Relaxed structures: Ge/Al0.5625Ga0.4375As0.875Sb0.125 on GaAs(110)

Each layer is strained to the substrate's lattice, and an alloy is one quasirandom cell.

Bulk Al0.5625Ga0.4375As0.875Sb0.125, strained in its (110) plane (9 Al, 14 As, 7 Ga and 2 Sb atoms), relaxed in r2SCAN+rVV10:
32
Lattice="7.9917 0 0 0 11.302 0 0 0 8.153" pbc="T T T"
Al 0.097 0.094 1.019
As 1.985 4.26 1.038
As 6.01 4.255 1.033
Al 4 5.663 1.018
Ga 7.989 5.681 1.031
As 1.968 9.842 1.035
Sb 6.009 9.858 1.03
Al 3.886 0.01 1.131
As 0.016 1.43 3.075
As 3.982 1.447 3.087
Al 6.007 2.84 3.06
Al 1.987 2.863 3.076
As 0.018 7.027 3.072
As 3.98 7.025 3.073
Ga 6.012 8.38 3.137
Al 1.984 8.454 3.062
Al 3.994 11.225 4.998
Ga 0.003 0 5.091
As 1.989 4.262 5.077
As 6.011 4.255 5.084
Al 3.989 5.644 5.097
Ga 0.013 5.66 5.082
As 6.01 9.849 5.074
As 1.98 9.851 5.079
Ga 5.992 8.408 7.046
As 0.024 1.429 7.113
Sb 3.984 1.425 7.118
Ga 6.085 2.908 7.134
Al 1.904 2.953 7.118
As 0.012 7.032 7.116
As 3.979 7.027 7.118
Ga 1.996 8.475 7.126

A superlattice of the two layers (18 Al, 28 As, 14 Ga, 64 Ge and 4 Sb atoms), relaxed in r2SCAN:
128
Lattice="7.9917 0 0 0 11.302 0 0 0 32.2934" pbc="T T T"
Ge 6.021 4.299 0.949
Ge 0 0.026 1.005
Ge 1.974 4.293 0.95
Ge 0.005 5.725 1.037
Ge 3.994 5.679 0.996
Ge 1.985 9.891 0.961
Ge 6.01 9.889 0.981
Ge 3.999 11.252 1.127
Ge 0.003 1.505 2.967
Ge 3.995 1.5 3.012
Ge 1.999 2.922 2.977
Ge 5.996 2.917 2.974
Ge 3.999 7.148 2.968
Ge 0.001 7.155 3.014
Ge 1.993 8.556 3.004
Ge 6.003 8.557 3.014
Ge 0.002 0.085 4.973
Ge 3.997 0.094 5.012
Ge 2.004 4.309 4.992
Ge 5.992 4.309 4.991
Ge 0.003 5.714 4.989
Ge 3.997 5.729 4.969
Ge 2.003 9.975 4.998
Ge 5.991 9.978 4.998
Ge 0.003 1.498 6.98
Ge 3.996 1.499 7.008
Ge 2 2.911 6.998
Ge 5.994 2.91 7.002
Ge 0.002 7.14 6.983
Ge 3.997 7.142 6.975
Ge 1.998 8.559 6.996
Ge 5.996 8.556 6.985
Ge 0 0.083 8.981
Ge 3.998 0.079 8.994
Ge 1.998 4.32 9
Ge 5.996 4.322 9.006
Ge 0.002 5.737 8.99
Ge 3.996 5.737 8.983
Ge 1.998 9.969 9.002
Ge 5.996 9.972 8.977
Ge 4 1.484 10.992
Ge 7.989 1.485 10.991
Ge 1.999 2.892 10.993
Ge 5.994 2.905 11.011
Ge 4.001 7.153 10.981
Ge 7.988 7.152 10.986
Ge 1.998 8.561 11.009
Ge 5.996 8.571 10.973
Ge 0 0.095 13.009
Ge 3.997 0.093 13.001
Ge 2 4.337 12.966
Ge 5.991 4.329 13.013
Ge 0.006 5.733 12.975
Ge 3.989 5.741 12.977
Ge 1.997 9.981 13.014
Ge 5.995 9.976 12.974
Ge 1.999 2.896 14.933
Ge 5.989 8.422 14.857
Ge 0.024 1.47 15.038
Ge 3.972 1.47 15.018
Ge 5.994 2.851 14.978
Ge 0.014 7.063 15.017
Ge 3.983 7.051 15.034
Ge 2.004 8.495 14.969
Al 0.11 0.051 17.043
Al 3.884 0.056 17.01
As 1.994 4.181 17.045
Al 3.998 5.606 17.04
Ga 7.99 5.619 16.991
Sb 5.991 9.845 17.029
As 5.997 4.178 17.059
As 2 9.818 17.061
As 0.013 1.346 19.115
As 3.982 1.358 19.069
Al 6.003 2.748 19.074
Al 1.989 2.768 19.078
As 0.018 6.942 19.057
As 3.98 6.945 19.101
Ga 6.008 8.303 19.114
Al 1.99 8.37 19.06
Al 3.992 11.135 20.977
As 1.985 4.191 21.062
As 6.01 4.183 21.076
Ga 0.009 5.595 21.08
Al 3.988 5.565 21.113
As 1.977 9.768 21.071
As 6.01 9.764 21.063
Ga 0.001 11.218 21.111
Ga 5.989 8.332 23.043
Sb 3.981 1.34 23.098
As 0.023 1.353 23.118
Ga 6.082 2.827 23.118
Al 1.904 2.872 23.099
As 3.978 6.949 23.125
As 0.01 6.958 23.117
Ga 1.997 8.395 23.116
Al 0.096 0.016 25.169
As 1.984 4.181 25.167
As 6.006 4.177 25.161
Al 3.997 5.581 25.167
Ga 7.987 5.6 25.177
As 1.967 9.767 25.168
Sb 6.005 9.783 25.184
Al 3.881 11.238 25.275
As 0.016 1.362 27.213
As 3.977 1.378 27.23
Al 1.985 2.795 27.205
Al 6.005 2.762 27.176
As 0.02 6.946 27.218
As 3.975 6.942 27.216
Al 1.984 8.373 27.183
Ga 6.008 8.293 27.287
Al 3.995 11.134 29.125
As 1.987 4.181 29.213
As 6.005 4.173 29.187
Ga 0.002 5.582 29.232
Al 3.994 5.565 29.24
As 1.98 9.77 29.183
As 6.007 9.764 29.221
Ga 7.989 11.207 29.206
As 7.984 1.346 31.215
Sb 4.005 1.359 31.243
As 3.999 7.023 31.226
As 7.99 7.029 31.237
Al 1.891 2.863 31.255
Ga 6.09 2.882 31.267
Ga 2 8.459 31.273
Ga 5.993 8.463 31.302
